Relaxed structures from a DFT study of the etch step CH3F(g) → CH3 (on 1 O) + F (on 1 Hf) (CH3F breaking its C-F bond) on bare monoclinic HfO2(-111)

They can include metastable forms and reference structures, such as a clean host or a free molecule. Learned potentials proposed many of the starting structures, and made any amorphous part.

A slab (CFH3Hf36O72), relaxed in r2SCAN+rVV10 with the first 36 atoms held:
113
Lattice="11.8704 0 0 -4.9449 11.0328 0 0 0 25" pbc="T T F"
O 7.925 3.174 6
O 2.319 6.852 6
O -3.286 10.529 6
O 10.59 0.415 6.448
O 4.985 4.093 6.448
O -0.62 7.771 6.448
O 4.385 0.5 6.553
O -1.22 4.177 6.553
O 5.045 7.855 6.553
O 8.164 0.628 6.949
Hf 9.442 2.306 6.904
O 2.559 4.306 6.949
Hf 3.837 5.984 6.904
O -3.046 7.983 6.949
Hf -1.768 9.662 6.904
O 1.771 1.988 7.136
O 8.036 5.665 7.136
O 2.431 9.343 7.136
Hf 3.791 2.556 7.16
Hf -1.815 6.234 7.16
Hf 4.451 9.911 7.16
Hf 6.25 0.095 7.445
Hf 0.579 0.316 7.425
Hf 0.645 3.773 7.445
Hf 6.844 3.994 7.425
Hf 6.91 7.45 7.445
Hf 1.239 7.671 7.425
O 5.826 2.099 7.943
O 0.221 5.776 7.943
O 6.486 9.454 7.943
O -0.571 2.208 8.154
O 5.695 5.886 8.154
O 0.089 9.564 8.154
O 8.513 3.061 8.492
O 2.908 6.738 8.492
O -2.697 10.416 8.492
O 3.734 2.894 9.136
O -1.868 6.565 9.131
O 4.398 10.25 9.129
O 6.633 0.183 9.498
O 1.036 3.857 9.5
O 7.296 7.534 9.495
O 0.227 0.264 9.735
O 6.491 3.942 9.731
O 0.884 7.614 9.735
Hf 5.476 2.03 10.046
Hf -0.114 5.696 10.033
Hf 6.145 9.378 10.031
O 4.213 0.429 10.205
O -1.39 4.108 10.196
O 4.873 7.787 10.195
Hf -0.284 2.242 10.273
Hf 5.976 5.915 10.27
Hf 0.374 9.594 10.271
Hf 8.54 3.537 10.496
Hf 2.932 7.217 10.497
Hf -2.672 10.891 10.5
O 9.646 1.671 10.577
O 4.037 5.352 10.576
O -1.571 9.022 10.567
Hf 8.37 0.078 10.737
Hf -2.837 7.431 10.738
Hf 2.781 3.749 10.765
O 8.025 5.514 11.045
O 2.422 9.196 11.033
O 1.762 1.838 11.056
O 7.225 1.922 11.273
O 1.617 5.59 11.285
O -3.994 9.267 11.275
O -1.089 6.56 11.646
O 5.174 10.238 11.643
O 4.52 2.891 11.664
O -0.263 2.725 12.282
O 6.002 6.396 12.278
O 0.391 10.05 12.281
O 8.822 3.574 12.619
O 3.211 7.259 12.613
O -2.394 10.905 12.61
O 8.028 0.001 12.827
O -3.181 7.355 12.828
O 2.44 3.683 12.867
Hf 1.404 1.778 13.346
Hf 7.6 2.007 13.322
Hf 7.674 5.457 13.333
Hf 2 5.693 13.334
Hf 2.063 9.143 13.346
Hf -3.607 9.354 13.326
O 0.212 0.112 13.634
O 6.486 3.791 13.647
Hf -1.147 6.898 13.615
O 0.874 7.47 13.648
Hf 5.118 10.58 13.611
Hf 4.456 3.209 13.689
O 5.688 1.457 13.793
O 0.085 5.153 13.841
O 6.35 8.832 13.834
Hf -1.192 3.473 13.869
Hf 5.064 7.16 13.854
Hf -0.538 10.82 13.863
O 9.465 1.602 14.224
O 3.852 5.332 14.248
O -1.746 8.948 14.23
O 3.251 1.636 14.311
O -2.347 5.363 14.331
O 3.925 9.041 14.328
O 0.321 2.599 14.775
O 6.588 6.286 14.772
O 0.985 9.961 14.774
F 4.795 3.215 15.973
H 5.906 4.911 16.249
C 5.229 4.283 16.827
H 4.333 4.823 17.12
H 5.706 3.801 17.676

A slab (CFH3Hf36O72), relaxed in r2SCAN+rVV10 with the first 36 atoms held:
113
Lattice="11.8704 0 0 -4.9449 11.0328 0 0 0 25" pbc="T T F"
O 7.925 3.174 6
O 2.319 6.852 6
O -3.286 10.529 6
O 10.59 0.415 6.448
O 4.985 4.093 6.448
O -0.62 7.771 6.448
O 4.385 0.5 6.553
O -1.22 4.177 6.553
O 5.045 7.855 6.553
O 8.164 0.628 6.949
Hf 9.442 2.306 6.904
O 2.559 4.306 6.949
Hf 3.837 5.984 6.904
O -3.046 7.983 6.949
Hf -1.768 9.662 6.904
O 1.771 1.988 7.136
O 8.036 5.665 7.136
O 2.431 9.343 7.136
Hf 3.791 2.556 7.16
Hf -1.815 6.234 7.16
Hf 4.451 9.911 7.16
Hf 6.25 0.095 7.445
Hf 0.579 0.316 7.425
Hf 0.645 3.773 7.445
Hf 6.844 3.994 7.425
Hf 6.91 7.45 7.445
Hf 1.239 7.671 7.425
O 5.826 2.099 7.943
O 0.221 5.776 7.943
O 6.486 9.454 7.943
O -0.571 2.208 8.154
O 5.695 5.886 8.154
O 0.089 9.564 8.154
O 8.513 3.061 8.492
O 2.908 6.738 8.492
O -2.697 10.416 8.492
O 3.735 2.894 9.134
O -1.868 6.567 9.131
O 4.398 10.251 9.129
O 6.634 0.183 9.497
O 1.035 3.857 9.499
O 7.297 7.535 9.496
O 0.227 0.264 9.734
O 6.49 3.941 9.733
O 0.884 7.616 9.734
Hf 5.479 2.029 10.043
Hf -0.116 5.698 10.032
Hf 6.146 9.378 10.031
O 4.213 0.429 10.2
O -1.39 4.108 10.196
O 4.874 7.787 10.192
Hf -0.285 2.242 10.273
Hf 5.978 5.916 10.273
Hf 0.373 9.595 10.27
Hf 8.54 3.539 10.5
Hf 2.934 7.219 10.496
Hf -2.672 10.891 10.499
O 9.646 1.67 10.577
O 4.038 5.352 10.58
O -1.57 9.023 10.572
Hf 8.371 0.079 10.738
Hf -2.839 7.43 10.74
Hf 2.78 3.75 10.758
O 8.025 5.515 11.044
O 2.421 9.198 11.034
O 1.76 1.838 11.053
O 7.226 1.92 11.274
O 1.617 5.592 11.278
O -3.993 9.269 11.277
O -1.089 6.559 11.646
O 5.174 10.237 11.644
O 4.515 2.882 11.657
O -0.261 2.726 12.284
O 6.003 6.405 12.28
O 0.395 10.061 12.28
O 8.831 3.569 12.62
O 3.209 7.264 12.611
O -2.392 10.914 12.613
O 8.03 0.003 12.829
O -3.18 7.357 12.832
O 2.44 3.683 12.858
Hf 1.409 1.779 13.338
Hf 7.605 2.008 13.323
Hf 7.668 5.462 13.346
Hf 1.996 5.696 13.324
Hf 2.066 9.143 13.344
Hf -3.607 9.358 13.328
O 0.213 0.115 13.634
O 6.482 3.791 13.606
Hf -1.148 6.899 13.615
O 0.871 7.473 13.642
Hf 5.119 10.58 13.613
Hf 4.465 3.218 13.672
O 5.69 1.464 13.807
O 0.087 5.155 13.846
O 6.352 8.834 13.842
Hf -1.189 3.473 13.872
Hf 5.066 7.155 13.864
Hf -0.534 10.824 13.863
O 9.471 1.601 14.227
O 3.838 5.33 14.242
O -1.746 8.954 14.23
O 3.249 1.65 14.325
O -2.343 5.361 14.33
O 3.924 9.043 14.33
O 0.337 2.606 14.779
O 6.579 6.275 14.773
O 0.984 9.96 14.774
F 4.819 3.29 15.966
H 2.864 3.037 16.478
H 3.594 4.65 16.832
C 3.735 3.573 16.852
H 4.045 3.216 17.829

A slab (CFH3Hf36O72), relaxed in r2SCAN+rVV10 with the first 36 atoms held:
113
Lattice="11.8704 0 0 -4.9449 11.0328 0 0 0 25" pbc="T T F"
O 7.925 3.174 6
O 2.319 6.852 6
O -3.286 10.529 6
O 10.59 0.415 6.448
O 4.985 4.093 6.448
O -0.62 7.771 6.448
O 4.385 0.5 6.553
O -1.22 4.177 6.553
O 5.045 7.855 6.553
O 8.164 0.628 6.949
Hf 9.442 2.306 6.904
O 2.559 4.306 6.949
Hf 3.837 5.984 6.904
O -3.046 7.983 6.949
Hf -1.768 9.662 6.904
O 1.771 1.988 7.136
O 8.036 5.665 7.136
O 2.431 9.343 7.136
Hf 3.791 2.556 7.16
Hf -1.815 6.234 7.16
Hf 4.451 9.911 7.16
Hf 6.25 0.095 7.445
Hf 0.579 0.316 7.425
Hf 0.645 3.773 7.445
Hf 6.844 3.994 7.425
Hf 6.91 7.45 7.445
Hf 1.239 7.671 7.425
O 5.826 2.099 7.943
O 0.221 5.776 7.943
O 6.486 9.454 7.943
O -0.571 2.208 8.154
O 5.695 5.886 8.154
O 0.089 9.564 8.154
O 8.513 3.061 8.492
O 2.908 6.738 8.492
O -2.697 10.416 8.492
O 3.735 2.885 9.129
O -1.87 6.566 9.129
O 4.397 10.245 9.131
O 6.636 0.183 9.5
O 1.03 3.857 9.496
O 7.296 7.535 9.497
O 0.226 0.261 9.733
O 6.489 3.938 9.731
O 0.884 7.621 9.735
Hf 5.488 2.023 10.032
Hf -0.118 5.702 10.031
Hf 6.146 9.378 10.031
O 4.217 0.428 10.21
O -1.39 4.106 10.202
O 4.876 7.786 10.202
Hf -0.288 2.237 10.27
Hf 5.978 5.915 10.273
Hf 0.371 9.598 10.295
Hf 8.539 3.536 10.501
Hf 2.932 7.219 10.497
Hf -2.667 10.889 10.503
O 9.642 1.669 10.572
O 4.036 5.349 10.569
O -1.572 9.023 10.574
Hf 8.371 0.077 10.741
Hf 2.767 3.759 10.735
Hf -2.839 7.427 10.738
O 1.762 1.834 11.043
O 8.026 5.51 11.039
O 2.422 9.196 11.04
O 7.22 1.918 11.282
O 1.615 5.601 11.272
O -3.988 9.274 11.275
O 4.518 2.893 11.637
O -1.089 6.563 11.64
O 5.181 10.242 11.643
O -0.268 2.702 12.283
O 5.999 6.381 12.284
O 0.376 10.042 12.313
O 8.823 3.562 12.624
O 3.217 7.244 12.616
O -2.383 10.926 12.639
O 8.034 0 12.828
O 2.421 3.688 12.815
O -3.188 7.343 12.821
Hf 1.412 1.778 13.324
Hf 7.606 1.998 13.334
Hf 2 5.682 13.326
Hf 2.066 9.133 13.34
Hf -3.597 9.35 13.321
Hf 7.674 5.455 13.35
Hf 4.46 3.231 13.604
O 6.484 3.784 13.643
Hf -1.146 6.892 13.611
Hf 5.125 10.57 13.613
O 0.224 0.104 13.658
O 0.877 7.458 13.652
O 5.686 1.47 13.842
O 0.087 5.137 13.822
O 6.36 8.82 13.827
Hf -1.187 3.462 13.873
Hf 5.074 7.147 13.868
Hf -0.525 10.825 13.953
O 9.469 1.594 14.233
O 3.862 5.277 14.227
O -1.749 8.915 14.221
O 3.254 1.724 14.308
O -2.339 5.355 14.332
O 3.938 9.032 14.321
O 0.335 2.59 14.775
O 6.592 6.279 14.777
O 1.037 9.959 14.783
F -1.149 10.883 16.235
H 2.05 0.898 16.328
H -3.005 10.138 16.563
C 2.496 0.016 16.784
H 2.629 0.14 17.855
